Relaxed structures: P21/m HfTe3(001) on P4/nmm BiOCl(001)

2 cells of HfTe3(001) on 3 of BiOCl(001), with [010] along [100]; the film is strained by −0.9% and −1.1% in the plane and +0.7% along its normal. The learned potential PET-MAD placed the film on the substrate, for up to three pairs of terminations. DFT then relaxed up to 6 Å on each side of the interface, with the rest of the substrate held and the rest of the film rigid, and the same atoms of each slab alone.

The interface (18 Bi, 18 Cl, 8 Hf, 18 O and 24 Te atoms), relaxed in r2SCAN+rVV10:
86
Lattice="3.8929 0 0 0 11.6787 0 0 0 53.76" pbc="T T F"
Cl 1.946 0.004 6.94
Cl 1.946 3.897 6.94
Cl 1.946 7.79 6.94
Bi 3.888 1.946 8.316
Bi 3.888 5.839 8.316
Bi 3.888 9.732 8.316
O 3.892 0.004 9.57
O 1.945 1.949 9.568
O 3.892 3.897 9.57
O 1.945 5.842 9.568
O 3.892 7.79 9.57
O 1.945 9.735 9.568
Bi 1.944 0.005 10.818
Bi 1.944 3.898 10.818
Bi 1.944 7.79 10.818
Cl 0 1.946 12.158
Cl 0 5.839 12.158
Cl 0 9.732 12.158
Cl 1.946 0 14.333
Cl 1.946 3.893 14.333
Cl 1.946 7.786 14.333
Bi 0 1.946 15.663
Bi 0 5.839 15.663
Bi 0 9.732 15.663
O 0 0 16.921
O 1.946 1.946 16.921
O 0 3.893 16.921
O 1.946 5.839 16.921
O 0 7.786 16.921
O 1.946 9.732 16.921
Bi 1.946 0 18.179
Bi 1.946 3.893 18.179
Bi 1.946 7.786 18.179
Cl 0 1.946 19.51
Cl 0 5.839 19.51
Cl 0 9.732 19.51
Cl 1.946 0 21.684
Cl 1.946 3.893 21.684
Cl 1.946 7.786 21.684
Bi 0 1.946 23.009
Bi 3.892 5.838 23.012
Bi 0 9.734 23.013
O 1.946 1.946 24.258
O 0 3.895 24.259
O 1.946 5.844 24.265
O 0 7.786 24.275
O 1.946 9.727 24.266
O 0 11.677 24.259
Bi 1.946 0.003 25.513
Bi 1.946 3.89 25.511
Bi 1.946 7.786 25.512
Cl 0 1.946 26.837
Cl 0 5.813 26.861
Cl 0.001 9.758 26.863
Te 1.947 0.51 29.92
Te 1.946 3.3 29.929
Te 1.947 6.354 30.014
Te 1.946 9.136 30.012
Hf 0 1.903 31.66
Hf 0 7.744 31.715
Te 0 4.817 32.842
Te 0 10.674 32.841
Te 1.946 1.904 33.842
Te 1.946 7.744 33.881
Hf 1.946 4.826 35.033
Hf 1.946 10.665 35.033
Te 3.889 0.403 36.715
Te 0.003 3.387 36.687
Te 3.889 6.242 36.715
Te 0.003 9.226 36.687
Te 1.942 1.895 40.096
Te 1.942 7.735 40.096
Te 1.949 4.738 40.153
Te 1.949 10.578 40.153
Hf 3.892 3.296 41.797
Hf 3.892 9.135 41.797
Te 3.893 0.386 42.978
Te 3.893 6.226 42.978
Te 1.947 3.299 43.997
Te 1.947 9.139 43.997
Hf 1.947 0.388 45.172
Hf 1.947 6.227 45.172
Te 3.892 1.806 46.844
Te 0.004 4.804 46.848
Te 3.892 7.646 46.844
Te 0.004 10.643 46.848

The strained slab of P21/m HfTe3(001) alone (8 Hf and 24 Te atoms), relaxed in r2SCAN+rVV10:
32
Lattice="3.8929 0 0 0 11.6787 0 0 0 30.24" pbc="T T F"
Te 1.948 0.509 6.665
Te 1.946 3.301 6.679
Te 1.948 6.348 6.665
Te 1.946 9.14 6.679
Hf 0.001 1.901 8.394
Hf 0.001 7.74 8.394
Te 0 4.823 9.553
Te 0 10.663 9.553
Te 1.947 1.901 10.571
Te 1.947 7.741 10.571
Hf 1.947 4.824 11.743
Hf 1.947 10.663 11.743
Te 3.89 0.401 13.426
Te 0.003 3.384 13.398
Te 3.89 6.24 13.426
Te 0.003 9.224 13.398
Te 1.943 1.893 16.807
Te 1.943 7.732 16.807
Te 1.949 4.736 16.864
Te 1.949 10.575 16.864
Hf 0 3.293 18.508
Hf 0 9.133 18.508
Te 0 0.384 19.689
Te 0 6.223 19.689
Te 1.947 3.297 20.708
Te 1.947 9.136 20.708
Hf 1.948 0.386 21.883
Hf 1.948 6.225 21.883
Te 3.892 1.804 23.554
Te 0.004 4.802 23.558
Te 3.892 7.643 23.554
Te 0.004 10.641 23.558
